Relaxed point defects in BeHg3Te4 (I-42m)

Each is one defect in a periodic cell, named by the atoms that it adds and removes. Nearby atoms may have rearranged, and its site needn't be the most stable one. Unless it was free, the lattice is the bulk crystal's, which may come from another functional.

One Te vacancy (Be6Hg18Te23, charge +2), relaxed in r2SCAN+rVV10:
47
Lattice="3.1499 -9.4497 -6.2571 3.1499 9.4497 -6.2571 9.4497 -3.1499 6.2571" pbc="T T T"
Hg 6.307 -3.195 -9.427
Hg 9.852 -0.252 -9.031
Hg 6.037 3.526 -9.013
Te 4.549 -4.595 -7.698
Te 7.978 -1.746 -7.681
Te 4.545 1.667 -7.676
Hg 6.7 -5.934 -6.583
Be 3.203 -3.137 -6.275
Be 9.45 -3.127 -6.281
Hg 6.336 0.026 -6.164
Hg 12.58 -0.043 -6.154
Be 9.44 3.136 -6.239
Hg 6.241 6.215 -6.167
Te 14.317 -4.579 -4.826
Te 4.554 -1.712 -4.836
Te 10.811 -1.707 -4.821
Te 8.058 1.747 -4.807
Te 4.53 4.485 -4.823
Te 8.125 -4.468 -4.736
Hg 12.543 -3.131 -3.184
Hg 3.09 0.024 -3.179
Hg 9.389 6.282 -3.176
Hg 9.555 -6.293 -3.128
Hg 6.296 -3.035 -3.144
Hg 9.43 0.013 -3.065
Hg 6.331 3.152 -3.116
Te 11.138 -11.162 -1.466
Te 1.444 -1.464 -1.453
Te 4.863 1.376 -1.453
Te 7.802 -7.632 -1.373
Te 11.233 -4.874 -1.41
Te 4.973 -4.814 -1.39
Te 7.709 -1.401 -1.379
Te 11.207 1.427 -1.441
Te 7.709 4.893 -1.413
Be 12.213 5.914 -0.415
Be 12.577 -0.031 -0.055
Hg 9.44 -3.191 0.028
Be 6.294 0.02 -0.004
Hg 9.43 3.108 -0.002
Te 11.245 -7.75 1.371
Te 7.707 -4.897 1.441
Te 4.831 -1.406 1.365
Te 11.167 -1.417 1.375
Te 7.701 1.397 1.427
Hg 9.467 -6.344 3.065
Hg 9.467 -0.033 3.078

One Te vacancy (Be6Hg18Te23, charge -2), relaxed in r2SCAN+rVV10:
47
Lattice="3.1499 -9.4497 -6.2571 3.1499 9.4497 -6.2571 9.4497 -3.1499 6.2571" pbc="T T T"
Hg 6.374 -3.235 -9.19
Te 8.214 -1.623 -7.783
Te 4.673 1.797 -7.685
Te 4.752 -4.733 -7.47
Be 3.247 -3.233 -6.307
Hg 6.38 -0.068 -6.277
Hg 12.654 -0.059 -6.252
Be 3.205 3.161 -6.262
Be 9.477 -3.135 -6.238
Hg 4.595 -7.856 -5.892
Te 7.96 -4.662 -5.106
Te 14.526 -4.509 -4.822
Te 4.602 -1.755 -4.83
Te 10.897 -1.739 -4.784
Te 8.075 1.793 -4.833
Te 4.623 4.587 -4.82
Hg 6.515 -3.207 -3.254
Hg 9.354 -6.158 -3.222
Hg 5.51 -8.506 -3.077
Hg 3.588 -6.473 -3.148
Hg 12.718 -3.129 -3.108
Hg 9.443 0.04 -3.094
Hg 3.356 0.093 -3.095
Hg 6.261 3.062 -3.029
Te 11.113 -11.194 -1.65
Te 1.47 -1.473 -1.585
Te 11.26 -4.942 -1.458
Te 7.797 -7.686 -1.396
Te 7.735 -1.431 -1.396
Te 11.232 1.441 -1.408
Te 7.756 4.936 -1.448
Te 5.004 -4.739 -1.344
Te 4.797 1.537 -1.221
Be 6.422 -6.23 0.005
Hg 9.58 -3.148 0.01
Be 6.256 -0.001 -0.04
Hg 3.225 -3.024 0.119
Hg 9.509 3.246 0.066
Te 11.398 -7.911 1.44
Te 7.725 1.453 1.401
Te 7.783 -4.84 1.48
Te 11.254 -1.364 1.456
Te 4.665 -1.071 1.528
Hg 6.094 -3.024 2.904
Hg 9.557 -6.44 3.018
Hg 9.53 0.202 3.158
Be 9.351 -3.254 5.888

One Te vacancy (Be6Hg18Te23, charge +1, atomic moments summing to 0.6 μB), relaxed in r2SCAN+rVV10:
47
Lattice="3.1499 -9.4497 -6.2571 3.1499 9.4497 -6.2571 9.4497 -3.1499 6.2571" pbc="T T T"
Hg 6.304 -3.286 -9.355
Hg 9.832 -0.132 -9.069
Hg 6.162 3.545 -9.065
Te 7.998 -1.705 -7.719
Te 4.611 1.702 -7.707
Te 4.644 -4.671 -7.562
Be 3.197 -3.153 -6.352
Be 9.413 -3.149 -6.326
Hg 12.538 -0.068 -6.195
Be 9.443 3.157 -6.238
Hg 6.259 6.208 -6.203
Hg 6.318 -0.011 -6.135
Hg 5.806 -6.799 -5.765
Te 7.953 -4.634 -5.046
Te 14.357 -4.595 -4.805
Te 4.527 -1.737 -4.823
Te 10.753 -1.714 -4.826
Te 8.009 1.787 -4.792
Te 4.564 4.476 -4.816
Hg 9.492 -6.102 -3.291
Hg 6.517 -3.058 -3.301
Hg 12.584 -3.06 -3.236
Hg 3.23 0.151 -3.174
Hg 9.464 0.114 -3.067
Hg 6.27 3.142 -2.979
Te 11.189 -11.133 -1.481
Te 11.251 -4.864 -1.492
Te 1.5 -1.408 -1.466
Te 7.851 -7.567 -1.387
Te 5.049 -4.735 -1.42
Te 7.744 -1.396 -1.421
Te 11.267 1.471 -1.444
Te 7.758 4.917 -1.412
Te 4.788 1.468 -1.284
Be 12.226 5.912 -0.419
Be 6.288 0.002 -0.063
Be 12.615 -0.03 -0.066
Hg 9.451 -3.227 -0.031
Hg 9.455 3.107 0.023
Te 11.239 -7.766 1.339
Te 11.176 -1.41 1.35
Te 4.837 -1.39 1.369
Te 7.689 1.398 1.412
Te 7.715 -4.886 1.453
Hg 9.564 -6.285 3.053
Hg 6.265 -3.099 3.088
Hg 9.554 0.107 3.072

One Te vacancy (Be6Hg18Te23, charge -1, atomic moments summing to 0.6 μB), relaxed in r2SCAN+rVV10:
47
Lattice="3.1499 -9.4497 -6.2571 3.1499 9.4497 -6.2571 9.4497 -3.1499 6.2571" pbc="T T T"
Hg 6.303 -3.239 -9.25
Te 8.163 -1.647 -7.811
Te 4.66 1.725 -7.724
Te 4.759 -4.704 -7.457
Be 3.25 -3.17 -6.36
Be 9.465 -3.146 -6.305
Hg 6.411 -0.077 -6.257
Hg 12.632 -0.084 -6.253
Be 3.209 3.173 -6.32
Hg 6.286 6.338 -6.199
Te 7.95 -4.662 -5.151
Hg 4.237 -8.232 -4.984
Te 14.387 -4.648 -4.878
Te 8.052 1.808 -4.852
Te 4.579 -1.708 -4.838
Te 10.85 -1.731 -4.834
Te 4.6 4.551 -4.831
Hg 9.453 -6.04 -3.287
Hg 6.577 -3.103 -3.349
Hg 12.694 -3.131 -3.225
Hg 6.243 -8.954 -3.145
Hg 9.465 0.079 -3.139
Hg 3.371 0.164 -3.101
Hg 6.249 3.049 -3.025
Hg 3.301 -6.152 -2.947
Te 11.212 -11.138 -1.568
Te 11.266 -4.859 -1.476
Te 1.482 -1.379 -1.522
Te 11.244 1.457 -1.456
Te 7.76 4.93 -1.488
Te 7.892 -7.566 -1.367
Te 5.068 -4.707 -1.41
Te 7.748 -1.392 -1.443
Te 4.771 1.583 -1.194
Be 12.409 6.137 -0.273
Be 6.261 0.029 -0.098
Be 6.378 -6.23 0.006
Hg 9.552 -3.103 -0.014
Hg 9.379 3.121 -0.002
Te 11.328 -7.801 1.371
Te 7.786 -4.824 1.437
Te 11.261 -1.348 1.407
Te 4.771 -1.245 1.415
Te 7.681 1.394 1.437
Hg 6.245 -3.037 3.007
Hg 9.563 -6.335 3.053
Hg 9.613 0.245 3.135

One Hg vacancy (Be6Hg17Te24, charge -2), relaxed in r2SCAN+rVV10:
47
Lattice="3.1499 -9.4497 -6.2571 3.1499 9.4497 -6.2571 9.4497 -3.1499 6.2571" pbc="T T T"
Hg 6.445 -3.069 -9.274
Hg 9.351 -0.132 -9.286
Hg 6.199 3.053 -9.242
Te 4.566 -4.56 -7.683
Te 7.926 -1.621 -7.441
Te 4.675 1.627 -7.432
Be 9.429 -3.163 -6.344
Hg 6.31 -6.32 -6.228
Be 3.161 -3.153 -6.22
Hg 12.556 -0.002 -6.18
Be 9.43 3.136 -6.245
Hg 6.314 6.254 -6.224
Te 4.681 -1.613 -5.105
Te 7.905 1.61 -5.13
Te 4.555 -8.045 -4.793
Te 8.044 -4.558 -4.831
Te 14.356 -4.545 -4.785
Te 10.831 -1.782 -4.804
Te 4.518 4.567 -4.817
Hg 6.161 -3.038 -3.262
Hg 9.326 0.141 -3.267
Hg 6.434 3.054 -3.298
Hg 3.271 -0.153 -3.231
Hg 9.454 -6.291 -3.109
Hg 12.691 -2.978 -3.042
Te 4.925 -4.864 -1.47
Te 7.704 -1.409 -1.481
Te 4.893 1.426 -1.49
Te 11.153 1.408 -1.48
Te 7.697 4.845 -1.471
Te 11.182 -11.173 -1.414
Te 7.703 -7.718 -1.438
Te 11.224 -4.892 -1.442
Te 1.443 -1.393 -1.431
Be 6.288 -0.001 -0.063
Be 12.596 -0.003 -0.087
Hg 9.48 -3.128 -0.012
Be 0.002 -0.003 -0.001
Hg 9.488 3.176 0.016
Te 7.722 -4.876 1.405
Te 4.876 -1.385 1.426
Te 11.214 -1.406 1.426
Te 7.7 1.409 1.403
Te 11.214 -7.745 1.456
Hg 9.473 -6.285 3.12
Hg 6.3 -3.144 3.13
Hg 9.467 0.011 3.111

One Be vacancy (Be5Hg18Te24, charge -2), relaxed in r2SCAN+rVV10:
47
Lattice="3.1499 -9.4497 -6.2571 3.1499 9.4497 -6.2571 9.4497 -3.1499 6.2571" pbc="T T T"
Hg 6.157 -3.117 -9.407
Te 4.566 -4.609 -7.664
Te 8.05 -1.746 -7.746
Te 4.558 1.743 -7.72
Be 9.462 -3.135 -6.305
Hg 6.335 0.011 -6.313
Hg 6.288 -6.35 -6.074
Te 4.486 -8.112 -4.931
Te 14.415 -4.503 -4.906
Te 4.575 -1.732 -4.87
Te 8.065 -4.539 -4.835
Te 10.877 -1.746 -4.84
Te 8.037 1.744 -4.819
Te 4.531 4.579 -4.844
Hg 6.257 -9.326 -3.2
Hg 3.278 -6.364 -3.173
Hg 12.665 -3.255 -3.181
Hg 9.462 -6.299 -3.1
Hg 6.298 -3.129 -3.138
Hg 3.104 -0.127 -3.075
Hg 9.503 -0.002 -3.118
Hg 6.277 3.204 -3.129
Te 4.863 1.425 -1.453
Te 11.247 -11.253 -1.364
Te 7.704 -7.705 -1.402
Te 4.904 -4.884 -1.416
Te 11.183 -4.871 -1.394
Te 7.729 -1.412 -1.415
Te 11.201 1.44 -1.42
Te 7.744 4.888 -1.419
Te 1.339 -1.347 -1.349
Hg 9.506 -9.503 -0.114
Hg 3.085 -3.116 -0.123
Be 6.307 -6.287 0.016
Be 12.601 -6.335 -0.022
Be 6.258 -0.003 -0.049
Be 12.588 -0.019 -0.022
Hg 9.446 -3.151 0.124
Hg 9.501 3.178 0.182
Te 11.206 -7.748 1.413
Te 4.851 -1.405 1.387
Te 7.674 1.409 1.402
Te 7.691 -4.898 1.495
Te 11.201 -1.398 1.474
Hg 9.599 -6.261 3.158
Hg 6.317 -3.003 3.168
Hg 9.327 -0.036 3.172

One interstitial Te atom (Be6Hg18Te25, charge -2), relaxed in r2SCAN+rVV10:
49
Lattice="3.1499 -9.4497 -6.2571 3.1499 9.4497 -6.2571 9.4497 -3.1499 6.2571" pbc="T T T"
Hg 5.934 3.315 -9.501
Hg 6.386 -3.3 -9.18
Te 4.674 1.566 -7.677
Te 8.157 -1.801 -7.632
Te 4.568 -4.646 -7.518
Be 9.536 2.917 -6.392
Be 9.525 -3.244 -6.236
Hg 6.428 -6.382 -6.074
Hg 6.372 -0.205 -6.139
Be 3.475 9.29 -6.053
Hg 6.633 5.555 -5.993
Te 10.948 -1.72 -4.904
Te 4.386 -1.679 -4.773
Te 8.057 1.688 -4.848
Te 4.457 4.344 -4.782
Te 4.531 -7.934 -4.669
Te 8 -4.466 -4.74
Te 14.57 -4.596 -4.592
Hg 12.52 -3.172 -3.157
Hg 8.642 6.859 -3.153
Hg 6.34 -9.37 -3.084
Hg 9.485 -6.359 -3.149
Hg 6.173 -3.006 -3.099
Hg 9.549 -0.004 -3.113
Hg 2.872 0.167 -3.043
Hg 6.433 3.238 -3.034
Te 4.997 -5.177 -1.664
Te 11.58 1.319 -1.695
Te 7.707 -1.339 -1.466
Te 4.855 1.459 -1.507
Te 11.159 -4.889 -1.398
Te 7.907 4.923 -1.396
Te 7.957 -7.918 -1.348
Te 1.574 -1.647 -1.313
Be 12.63 -0.213 -0.103
Hg 10.066 -9.764 -0.029
Be 12.53 -6.34 0.042
Hg 9.305 -3.227 0.01
Be 6.349 0.075 0.018
Hg 10.283 2.776 0.224
Te 4.068 -1.249 0.728
Te 7.63 2.352 0.677
Te 7.205 -4.684 1.221
Te 10.893 -7.481 1.443
Te 11.021 -1.377 1.355
Te 6.882 -0.355 2.306
Hg 8.998 -5.245 3.175
Hg 9.38 0.051 3.344
Te 8.329 -2.282 4.942

One interstitial Hg atom (Be6Hg19Te24, charge +2), relaxed in r2SCAN+rVV10:
49
Lattice="3.1499 -9.4497 -6.2571 3.1499 9.4497 -6.2571 9.4497 -3.1499 6.2571" pbc="T T T"
Hg 6.464 -3.142 -9.341
Hg 6.283 3.178 -9.348
Te 8.075 -1.68 -7.651
Te 4.607 -4.642 -7.608
Te 4.601 1.763 -7.617
Be 9.473 -3.154 -6.302
Hg 6.314 -0.008 -6.156
Hg 12.612 0.022 -6.183
Hg 6.322 6.285 -6.224
Hg 6.487 -6.497 -6.076
Te 8.035 -4.524 -4.86
Te 4.55 -1.755 -4.851
Te 4.512 -8.02 -4.833
Te 14.41 -4.479 -4.819
Te 10.833 -1.728 -4.844
Te 8.05 1.761 -4.84
Te 4.547 4.559 -4.848
Hg 12.608 -6.308 -3.359
Hg 6.293 -9.441 -3.189
Hg 6.32 3.183 -3.174
Hg 9.279 -6.3 -3.095
Hg 6.253 -3.165 -3.148
Hg 12.615 -2.947 -3.118
Hg 3.15 -0.06 -3.137
Hg 9.455 0.036 -3.144
Te 7.692 -1.405 -1.506
Te 4.908 1.395 -1.513
Te 7.717 4.903 -1.46
Te 11.128 -11.196 -1.416
Te 7.681 -7.769 -1.402
Te 4.888 -4.879 -1.431
Te 11.14 -4.828 -1.369
Te 1.438 -1.429 -1.424
Te 11.195 1.425 -1.447
Be 6.282 -6.31 -0.055
Be 6.223 -0.08 -0.146
Be 0.065 0.054 -0.13
Hg 9.455 3.165 -0.137
Be 12.582 -6.321 -0.009
Be 12.578 0.019 -0.028
Hg 9.265 -2.99 0.178
Te 11.191 -7.709 1.445
Te 7.711 -4.938 1.406
Te 4.901 -1.408 1.407
Te 11.227 -1.431 1.406
Te 7.627 1.356 1.406
Hg 9.478 -6.279 3.123
Hg 6.328 -3.168 3.077
Hg 9.437 -0.155 3.115

One interstitial Hg atom (Be6Hg19Te24, charge +1, atomic moments summing to 0.7 μB), relaxed in r2SCAN+rVV10:
49
Lattice="3.1499 -9.4497 -6.2571 3.1499 9.4497 -6.2571 9.4497 -3.1499 6.2571" pbc="T T T"
Hg 6.288 3.161 -9.368
Hg 6.389 -3.126 -9.337
Te 4.637 -4.662 -7.559
Te 8.065 -1.696 -7.649
Te 4.592 1.757 -7.631
Be 9.474 -3.142 -6.282
Hg 6.313 -0.002 -6.17
Hg 12.608 0.006 -6.19
Hg 6.281 6.258 -6.213
Hg 6.479 -6.426 -6.092
Te 14.496 -4.411 -4.883
Te 4.557 -1.757 -4.851
Te 4.561 -8.013 -4.83
Te 8.098 -4.532 -4.822
Te 10.852 -1.731 -4.821
Te 8.052 1.756 -4.835
Te 4.523 4.55 -4.818
Hg 12.623 -6.31 -3.397
Hg 6.301 -9.45 -3.163
Hg 6.279 -3.186 -3.165
Hg 3.132 -0.029 -3.18
Hg 9.387 -6.337 -3.097
Hg 12.651 -3.035 -3.134
Hg 9.457 0.028 -3.12
Hg 6.315 3.171 -3.149
Te 7.676 -1.418 -1.496
Te 4.876 1.387 -1.509
Te 11.16 -11.162 -1.439
Te 7.697 -7.753 -1.409
Te 4.88 -4.886 -1.438
Te 1.445 -1.418 -1.45
Te 11.188 1.438 -1.427
Te 7.719 4.899 -1.434
Te 11.123 -4.798 -1.329
Be 6.28 -6.311 -0.054
Be 6.166 -0.121 -0.14
Be 0.108 0.101 -0.141
Hg 9.452 3.17 -0.065
Be 12.589 -6.315 -0.016
Be 12.578 0.011 -0.024
Hg 9.3 -3.033 0.131
Te 7.541 1.283 1.327
Te 11.188 -7.706 1.441
Te 7.681 -4.924 1.419
Te 4.854 -1.456 1.412
Te 11.189 -1.396 1.408
Hg 9.459 -6.274 3.117
Hg 6.319 -3.162 3.115
Hg 9.405 -0.046 3.087

One interstitial Be atom (Be7Hg18Te24, charge +2), relaxed in r2SCAN+rVV10:
49
Lattice="3.1499 -9.4497 -6.2571 3.1499 9.4497 -6.2571 9.4497 -3.1499 6.2571" pbc="T T T"
Hg 6.356 -3.17 -9.368
Hg 6.34 3.164 -9.327
Te 8.042 -1.714 -7.688
Te 4.568 1.78 -7.658
Te 4.619 -4.54 -7.644
Be 9.451 -3.137 -6.305
Be 15.713 -3.129 -6.262
Hg 6.33 0.034 -6.283
Hg 6.283 -6.364 -6.227
Be 3.156 -3.183 -6.242
Hg 12.608 0.002 -6.224
Hg 6.315 6.269 -6.165
Te 8.09 -4.61 -4.893
Te 10.882 -1.773 -4.862
Te 4.567 -1.698 -4.86
Te 8.023 1.775 -4.87
Te 4.525 -8.033 -4.823
Te 14.388 -4.53 -4.771
Te 4.523 4.547 -4.849
Hg 6.25 -3.283 -3.283
Hg 9.45 -0.003 -3.285
Hg 6.28 -9.452 -3.175
Hg 6.264 3.145 -3.18
Hg 12.661 -3.054 -3.14
Hg 9.373 -6.16 -2.986
Hg 3.221 -0.23 -2.937
Te 11.301 -4.899 -1.464
Te 4.887 1.424 -1.457
Te 7.656 4.913 -1.497
Te 11.149 -11.201 -1.422
Te 7.724 -7.757 -1.447
Te 4.923 -4.846 -1.41
Te 1.339 -1.478 -1.351
Te 7.815 -1.425 -1.392
Te 11.071 1.41 -1.379
Be 6.314 -6.335 -0.068
Be 6.304 -0.006 -0.069
Hg 9.48 -3.415 0.044
Be 9.462 -0.012 0.015
Be 12.559 -0.005 -0.024
Hg 9.436 3.411 0.029
Te 7.8 1.39 1.347
Te 11.205 -7.742 1.439
Te 7.605 -4.904 1.45
Te 4.886 -1.373 1.382
Te 11.094 -1.414 1.392
Hg 9.533 -6.16 2.973
Hg 6.242 -3.069 3.124
Hg 9.455 0.027 3.289

Te in place of one Be atom (Be5Hg18Te25, charge +2), relaxed in r2SCAN+rVV10:
48
Lattice="3.1499 -9.4497 -6.2571 3.1499 9.4497 -6.2571 9.4497 -3.1499 6.2571" pbc="T T T"
Hg 9.594 -0.097 -9.267
Hg 6.459 -3.303 -9.228
Hg 6.178 3.265 -9.234
Te 4.553 -4.599 -7.637
Te 8.062 -1.724 -7.634
Te 4.565 1.721 -7.631
Hg 6.409 -6.227 -6.265
Be 9.473 -3.148 -6.263
Be 9.421 3.142 -6.279
Hg 6.341 0.01 -6.181
Hg 12.5 0.091 -6.145
Hg 6.391 6.143 -6.144
Te 4.595 -1.767 -4.877
Te 8.092 -4.526 -4.809
Te 10.848 -1.717 -4.823
Te 8.055 1.748 -4.821
Te 4.553 4.522 -4.834
Te 4.738 -7.848 -4.566
Te 14.09 -4.851 -4.499
Hg 3.29 0.095 -3.259
Hg 12.496 3.035 -3.272
Hg 6.337 -3.11 -3.153
Hg 9.352 6.258 -3.205
Hg 9.47 -6.276 -3.105
Hg 9.425 -0.001 -3.101
Hg 6.327 3.146 -3.134
Hg 12.458 -3.035 -3.01
Te 10.959 -10.837 -1.748
Te 1.681 -1.695 -1.721
Te 4.95 -4.876 -1.454
Te 7.718 -7.659 -1.411
Te 11.148 -4.883 -1.372
Te 7.697 -1.404 -1.417
Te 4.882 1.435 -1.437
Te 11.177 1.418 -1.433
Te 7.707 4.904 -1.435
Hg 9.348 3.072 -0.086
Te 12.543 6.253 -0.059
Be 12.596 -6.289 -0.031
Hg 9.389 -3.153 0.026
Be 6.26 -0.016 -0.047
Be 12.584 0.004 -0.038
Te 11.23 -7.735 1.39
Te 7.665 -4.887 1.41
Te 4.836 -1.407 1.365
Te 11.19 -1.426 1.362
Te 7.617 1.418 1.395
Hg 9.605 0.198 2.916

Te in place of one Be atom (Be5Hg18Te25, charge +1, atomic moments summing to 0.6 μB), relaxed in r2SCAN+rVV10:
48
Lattice="3.1499 -9.4497 -6.2571 3.1499 9.4497 -6.2571 9.4497 -3.1499 6.2571" pbc="T T T"
Hg 6.586 -3.303 -9.135
Te 4.647 -4.568 -7.568
Te 8.172 -1.63 -7.648
Te 4.656 1.838 -7.645
Be 9.488 -3.125 -6.265
Hg 6.319 -0.007 -6.223
Hg 6.343 6.163 -6.207
Hg 12.471 0.099 -6.123
Hg 6.282 -6.383 -5.949
Te 4.467 -8.176 -4.953
Te 4.581 -1.752 -4.854
Te 8.083 -4.534 -4.839
Te 10.837 -1.707 -4.77
Te 8.061 1.752 -4.831
Te 4.584 4.531 -4.802
Te 14.084 -4.82 -4.366
Hg 3.406 0.252 -3.271
Hg 6.28 -9.246 -3.183
Hg 3.375 -6.41 -3.164
Hg 6.358 -3.113 -3.152
Hg 9.468 -6.234 -3.098
Hg 9.483 0.102 -3.053
Hg 6.422 3.195 -3.094
Hg 12.461 -2.922 -2.891
Te 10.991 -10.85 -1.699
Te 1.731 -1.571 -1.743
Te 4.951 -4.871 -1.455
Te 7.714 -7.644 -1.409
Te 11.145 -4.861 -1.351
Te 7.731 -1.389 -1.434
Te 4.932 1.531 -1.38
Te 11.207 1.528 -1.38
Te 7.787 4.932 -1.372
Te 11.798 5.522 -0.668
Be 6.248 -0.045 -0.075
Be 6.298 -6.271 -0.002
Be 12.585 -6.297 -0.031
Be 12.603 0.047 -0.041
Hg 9.326 -3.181 0.061
Hg 9.282 3.024 0.159
Te 4.751 -1.352 1.326
Te 11.193 -1.406 1.322
Te 11.306 -7.83 1.376
Te 7.668 -4.902 1.504
Te 7.571 1.302 1.506
Hg 9.526 -6.448 2.959
Hg 6.129 -3.062 2.996
Hg 9.72 0.228 2.999

Hg in place of one Te atom (Be6Hg19Te23, charge +2), loosely relaxed in r2SCAN+rVV10:
48
Lattice="3.1499 -9.4497 -6.2571 3.1499 9.4497 -6.2571 9.4497 -3.1499 6.2571" pbc="T T T"
Hg 6.275 -3.197 -9.391
Hg 9.701 -0.137 -9.155
Hg 6.15 3.394 -9.13
Te 4.524 -4.628 -7.665
Te 7.97 -1.735 -7.683
Te 4.553 1.662 -7.692
Hg 6.586 -6.056 -6.478
Be 3.193 -3.152 -6.254
Be 9.441 -3.118 -6.258
Hg 12.556 -0.026 -6.17
Be 9.443 3.149 -6.216
Hg 6.236 6.199 -6.17
Hg 6.309 0.009 -6.14
Te 14.266 -4.641 -4.848
Te 4.536 -1.726 -4.805
Te 10.821 -1.715 -4.801
Te 8.046 1.744 -4.791
Te 4.53 4.486 -4.799
Hg 4.351 -8.249 -4.684
Te 8.082 -4.488 -4.739
Hg 12.549 -3.169 -3.169
Hg 3.065 0.018 -3.165
Hg 9.525 -6.284 -3.109
Hg 6.279 -3.048 -3.117
Hg 9.419 0 -3.067
Hg 6.31 3.132 -3.094
Hg 9.414 6.297 -3.131
Te 11.17 -11.162 -1.409
Te 7.756 -7.632 -1.389
Te 11.218 -4.901 -1.388
Te 4.961 -4.841 -1.393
Te 1.441 -1.422 -1.394
Te 7.697 -1.401 -1.372
Te 4.843 1.351 -1.419
Te 11.214 1.408 -1.442
Te 7.679 4.909 -1.414
Be 12.335 6.041 -0.216
Hg 9.348 3.039 -0.075
Hg 9.441 -3.184 0.014
Be 6.277 -0.001 0.019
Be 12.597 -0.024 -0.045
Te 11.232 -7.753 1.395
Te 4.817 -1.423 1.389
Te 11.176 -1.422 1.372
Te 7.722 -4.879 1.459
Te 7.673 1.376 1.467
Hg 9.473 -6.316 3.112
Hg 9.462 -0.058 3.084

Hg in place of one Te atom (Be6Hg19Te23, charge -2), relaxed in r2SCAN+rVV10:
48
Lattice="3.1499 -9.4497 -6.2571 3.1499 9.4497 -6.2571 9.4497 -3.1499 6.2571" pbc="T T T"
Hg 6.358 -3.157 -9.188
Hg 6.746 2.559 -9.049
Te 8.215 -1.537 -7.863
Te 4.682 -4.673 -7.532
Te 4.473 1.683 -7.543
Be 9.431 -3.057 -6.357
Hg 6.356 -0.131 -6.281
Be 3.188 -3.29 -6.217
Hg 6.251 6.403 -6.172
Hg 12.731 -0.08 -6.071
Hg 6.365 -6.747 -5.814
Hg 4.004 -8.261 -5.274
Te 8.077 -4.489 -4.92
Te 8.088 1.728 -4.867
Te 14.28 -4.672 -4.842
Te 4.559 -1.785 -4.8
Te 10.841 -1.745 -4.802
Te 4.502 4.586 -4.829
Hg 6.078 -8.225 -3.309
Hg 6.328 3.167 -3.221
Hg 9.416 -6.173 -3.118
Hg 6.337 -3.21 -3.128
Hg 12.631 -3.155 -3.127
Hg 3.179 0.015 -3.098
Hg 9.396 -0.012 -3.068
Te 10.995 -11.212 -1.627
Te 1.329 -1.455 -1.526
Te 5.011 1.379 -1.514
Te 7.69 4.903 -1.452
Te 11.271 -4.962 -1.372
Te 11.154 1.421 -1.41
Te 4.9 -4.796 -1.281
Te 7.732 -1.506 -1.346
Te 7.864 -7.639 -1.237
Be 12.233 6.098 -0.329
Be 6.233 -0.089 -0.026
Be 12.508 -0.008 0.043
Be 6.386 -6.209 0.063
Hg 9.5 -3.264 0.062
Hg 9.329 3.091 0.099
Te 11.132 -1.404 1.488
Te 4.575 -1.113 1.48
Te 7.601 1.359 1.473
Te 11.475 -7.98 1.575
Te 7.721 -4.878 1.577
Hg 6.01 -3.012 2.918
Hg 9.585 -6.503 3.023
Hg 9.467 0.11 3.213

Hg in place of one Te atom (Be6Hg19Te23, charge -4), relaxed in r2SCAN+rVV10:
48
Lattice="3.1499 -9.4497 -6.2571 3.1499 9.4497 -6.2571 9.4497 -3.1499 6.2571" pbc="T T T"
Hg 6.349 -3.128 -9.283
Te 8.158 -1.701 -7.695
Te 4.57 -4.472 -7.63
Te 4.581 1.845 -7.621
Hg 6.328 -0.014 -6.336
Be 9.457 -3.143 -6.247
Hg 6.245 6.337 -6.164
Hg 5.886 -6.612 -5.665
Hg 3.936 -8.557 -5.019
Te 14.22 -4.697 -4.873
Te 8.086 -4.577 -4.896
Te 10.91 -1.698 -4.856
Te 4.576 -1.708 -4.824
Te 8.081 1.763 -4.848
Te 4.517 4.526 -4.802
Hg 6.068 -8.834 -3.305
Hg 3.779 -6.596 -3.158
Hg 6.363 -3.217 -3.177
Hg 12.718 -3.011 -3.129
Hg 9.524 0.045 -3.116
Hg 6.28 3.069 -3.098
Hg 9.333 -6.223 -3.028
Hg 3.229 0.032 -3.041
Te 11.103 -11.247 -1.524
Te 11.218 -4.79 -1.465
Te 1.355 -1.503 -1.523
Te 7.752 -1.41 -1.461
Te 11.189 1.461 -1.37
Te 7.707 4.872 -1.427
Te 4.965 -4.773 -1.277
Te 4.887 1.441 -1.326
Te 7.795 -7.718 -1.244
Be 12.302 5.993 -0.291
Be 12.563 -6.21 -0.064
Be 6.251 -0.118 -0.073
Be 6.385 -6.231 0.044
Hg 9.428 -3.174 0.008
Be 12.513 -0.059 0.04
Hg 9.643 -9.405 0.13
Hg 9.248 3.021 0.206
Te 11.451 -7.739 1.437
Te 4.787 -1.336 1.412
Te 7.736 -4.907 1.5
Te 11.127 -1.419 1.514
Te 7.528 1.286 1.528
Hg 9.58 -6.447 2.97
Hg 6.188 -3.084 3.007
Hg 9.468 0.094 3.238

Hg in place of one Te atom (Be6Hg19Te23, charge +1, atomic moments summing to 0.6 μB), loosely relaxed in r2SCAN+rVV10:
48
Lattice="3.1499 -9.4497 -6.2571 3.1499 9.4497 -6.2571 9.4497 -3.1499 6.2571" pbc="T T T"
Hg 6.322 -3.14 -9.345
Hg 6.449 3.162 -9.201
Te 4.542 -4.638 -7.674
Te 8.086 -1.682 -7.732
Te 4.596 1.684 -7.703
Hg 6.569 -6.099 -6.459
Be 9.446 -3.127 -6.263
Be 3.185 -3.208 -6.22
Hg 12.607 -0.089 -6.155
Hg 6.339 -0.05 -6.235
Be 9.482 3.158 -6.171
Hg 6.247 6.268 -6.155
Hg 4.299 -8.207 -5.002
Te 14.31 -4.62 -4.848
Te 4.547 -1.734 -4.813
Te 10.823 -1.748 -4.772
Te 8.028 1.723 -4.798
Te 4.525 4.511 -4.799
Te 8.081 -4.513 -4.743
Hg 12.661 3.039 -3.166
Hg 9.307 6.346 -3.196
Hg 6.177 -9.024 -3.102
Hg 9.482 -6.314 -3.058
Hg 12.59 -3.187 -3.141
Hg 6.281 -3.068 -3.105
Hg 3.037 -0.03 -3.148
Hg 6.306 3.144 -3.101
Hg 9.401 -0.005 -3.049
Te 11.101 -11.209 -1.491
Te 11.235 -4.925 -1.374
Te 1.384 -1.466 -1.424
Te 4.845 1.333 -1.431
Te 11.196 1.4 -1.415
Te 7.689 4.883 -1.399
Te 7.79 -7.672 -1.278
Te 4.973 -4.829 -1.323
Te 7.686 -1.422 -1.332
Be 12.385 6.146 -0.214
Be 12.619 -0.021 -0.047
Hg 9.383 3.078 0.01
Hg 9.442 -3.216 0.058
Be 6.225 -0.044 0.057
Te 11.19 -1.418 1.377
Te 11.313 -7.861 1.461
Te 7.719 -4.89 1.525
Te 4.687 -1.306 1.489
Te 7.649 1.381 1.455
Hg 9.428 -0.065 3.086
